Relaxed surfaces of Pb2O2TlBr (P4/nmm)

Miller indices refer to the conventional cell with roughly a = 4.0 Å, c = 17.2 Å. A slab's termination, or an adsorbate's site, needn't be the most stable one. Unless it was free, the lattice is the bulk crystal's, which may come from another functional.

A (001) slab (2 Br, 4 O, 4 Pb and 2 Tl atoms), relaxed in r2SCAN+rVV10 with the first 5 atoms held:
12
Lattice="4.0225 0 0 0 4.0225 0 0 0 28.6939" pbc="T T F"
Tl 1.006 1.006 12.212
Br 3.017 3.017 13.442
Pb 1.006 1.006 15.707
O 3.017 1.006 16.848
O 1.006 3.017 16.848
Pb 1.006 1.006 7.07
O 3.017 1.006 8.243
O 1.006 3.017 8.243
Pb 3.017 3.017 9.417
Pb 3.017 3.017 18.014
Br 1.006 1.006 20.433
Tl 3.017 3.017 21.677

A (102) slab (8 Br, 16 O, 16 Pb and 8 Tl atoms), relaxed in r2SCAN+rVV10 with the first 20 atoms held:
48
Lattice="4.0225 0 0 0 18.7802 0 0 0 27.8585" pbc="T T F"
O 3.017 5.513 11.203
O 3.017 14.903 11.203
Pb 1.006 6.555 11.697
Pb 1.006 15.934 11.692
Pb 3.017 3.609 12.527
Pb 3.017 13.011 12.532
O 1.006 4.651 13.021
O 1.006 14.042 13.021
Tl 1.006 0.312 13.189
Br 1.006 10.103 13.379
Br 3.017 17.119 14.479
Tl 3.017 8.129 14.669
O 3.017 3.79 14.838
O 3.017 13.18 14.838
Pb 1.006 4.832 15.332
Pb 1.006 14.211 15.327
Pb 3.017 1.886 16.161
Pb 3.017 11.288 16.167
O 1.006 2.928 16.655
O 1.006 12.318 16.655
Br 3.017 1.837 7.207
Tl 3.017 11.914 7.367
O 3.017 7.261 7.568
O 3.017 16.546 7.62
Pb 1.006 8.208 7.983
Pb 1.006 17.582 8.062
Pb 3.017 5.373 8.803
Pb 3.017 14.76 8.874
Tl 1.006 2.334 9.306
O 1.006 6.484 9.384
O 1.006 15.718 9.403
Br 1.006 11.679 9.597
Br 3.017 0.069 10.773
Tl 3.017 9.676 11.087
Tl 1.006 17.546 16.772
Br 1.006 8.372 17.085
Br 3.017 15.542 18.261
O 3.017 1.958 18.474
O 3.017 11.504 18.456
Tl 3.017 6.108 18.553
Pb 1.006 12.461 18.984
Pb 1.006 3.068 19.056
Pb 3.017 9.64 19.797
Pb 3.017 0.234 19.875
O 1.006 10.676 20.238
O 1.006 1.181 20.291
Tl 1.006 15.308 20.491
Br 1.006 6.604 20.652

A (001) slab (4 Br, 8 O, 8 Pb and 4 Tl atoms), relaxed in r2SCAN+rVV10 with the first 13 atoms held:
24
Lattice="4.0225 0 0 0 4.0225 0 0 0 45.6637" pbc="T T F"
Br 3.017 3.017 13.442
Pb 1.006 1.006 15.707
O 3.017 1.006 16.848
O 1.006 3.017 16.848
Pb 3.017 3.017 17.989
Br 1.006 1.006 20.254
Tl 3.017 3.017 21.484
Pb 1.006 1.006 24.18
O 3.017 1.006 25.333
O 1.006 3.017 25.333
Pb 3.017 3.017 26.486
Tl 1.006 1.006 29.182
Br 3.017 3.017 30.412
Pb 1.006 1.006 7.049
O 3.017 1.006 8.222
O 1.006 3.017 8.222
Pb 3.017 3.017 9.396
Tl 1.006 1.006 12.17
Pb 1.006 1.006 32.778
O 3.017 1.006 33.94
O 1.006 3.017 33.94
Pb 3.017 3.017 35.104
Br 1.006 1.006 37.527
Tl 3.017 3.017 38.77
